Relaxed crystal structures

Ho4SnTe3 (I4/mmm), relaxed in r2SCAN+rVV10:
{"group": "I4/mmm", "cell": {"a": 6.11, "c": 12.271}, "sites": [["Ho", "4c", 0, 0.5, 0], ["Ho", "4e", 0, 0, 0.2425], ["Sn", "2a", 0, 0, 0], ["Te", "2b", 0, 0, 0.5], ["Te", "4d", 0, 0.5, 0.25]]}

Nb4SnTe (P4mm), relaxed in r2SCAN+rVV10:
{"group": "P4mm", "cell": {"a": 3.473, "c": 10.023}, "sites": [["Te", "1a", 0, 0, 0], ["Nb", "1b", 0.5, 0.5, 0.1357], ["Nb", "1a", 0, 0, 0.3002], ["Nb", "1b", 0.5, 0.5, 0.4528], ["Nb", "1a", 0, 0, 0.6056], ["Sn", "1b", 0.5, 0.5, 0.7595]]}

Ti4SnTe (I4mm), relaxed in r2SCAN+rVV10:
{"group": "I4mm", "cell": {"a": 3.966, "c": 14.508}, "sites": [["Ti", "4b", 0, 0.5, 0], ["Ti", "2a", 0, 0, 0.3372], ["Ti", "2a", 0, 0, 0.6684], ["Sn", "2a", 0, 0, 0.1446], ["Te", "2a", 0, 0, 0.8592]]}

Nb5Sn2Te2 (C2/m), relaxed in r2SCAN+rVV10:
{"group": "I2/m", "cell": {"a": 10.565, "b": 3.548, "c": 10.192, "beta": 89.98}, "sites": [["Nb", "2a", 0, 0, 0], ["Nb", "4i", 0.3125, 0, 0.3697], ["Nb", "4i", 0.6262, 0, 0.3113], ["Sn", "4i", 0.0526, 0, 0.3012], ["Te", "4i", 0.7134, 0, 0.0526]]}

Zr5SnTe2 (I4/mcm), relaxed in r2SCAN+rVV10:
{"group": "I4/mcm", "cell": {"a": 11.141, "c": 5.664}, "sites": [["Zr", "4b", 0, 0.5, 0.25], ["Zr", "16k", 0.0761, 0.2224, 0], ["Sn", "4a", 0, 0, 0.25], ["Te", "8h", 0.1645, 0.6645, 0]]}

Zr10Sn3Te3 (P-62m), no spin, relaxed in r2SCAN+rVV10:
{"group": "P-62m", "cell": {"a": 8.53, "c": 5.707}, "sites": [["Zr", "4h", "1/3", "2/3", 0.2469], ["Zr", "3f", 0.2653, 0, 0], ["Zr", "3g", 0.784, 0, 0.5], ["Sn", "3f", 0.6223, 0, 0], ["Te", "3g", 0.3953, 0, 0.5]]}

Zr11Sn2Te3 (F222), relaxed in r2SCAN+rVV10:
{"group": "F222", "cell": {"a": 15.989, "b": 15.786, "c": 5.666}, "sites": [["Te", "4a", 0, 0, 0], ["Zr", "4b", 0, 0, 0.5], ["Zr", "8h", 0.25, 0.25, -0.0056], ["Sn", "8j", 0.9133, 0.25, 0.25], ["Te", "8i", 0.25, 0.4115, 0.25], ["Zr", "16k", 0.15, 0.0706, 0.7463], ["Zr", "16k", 0.9278, 0.1501, 0.7421]]}

Zr6SnTe2 (P-62m), no spin, relaxed in r2SCAN+rVV10:
{"group": "P-62m", "cell": {"a": 7.691, "c": 3.979}, "sites": [["Zr", "3g", 0.258, 0, 0.5], ["Zr", "3f", 0.5888, 0, 0], ["Sn", "1a", 0, 0, 0], ["Te", "2d", "1/3", "2/3", 0.5]]}

Ti5SnTe2 (I4/mcm), relaxed in r2SCAN+rVV10:
{"group": "I4/mcm", "cell": {"a": 10.446, "c": 5.392}, "sites": [["Ti", "4b", 0, 0.5, 0.25], ["Ti", "16k", 0.0762, 0.2286, 0], ["Sn", "4a", 0, 0, 0.25], ["Te", "8h", 0.164, 0.664, 0]]}
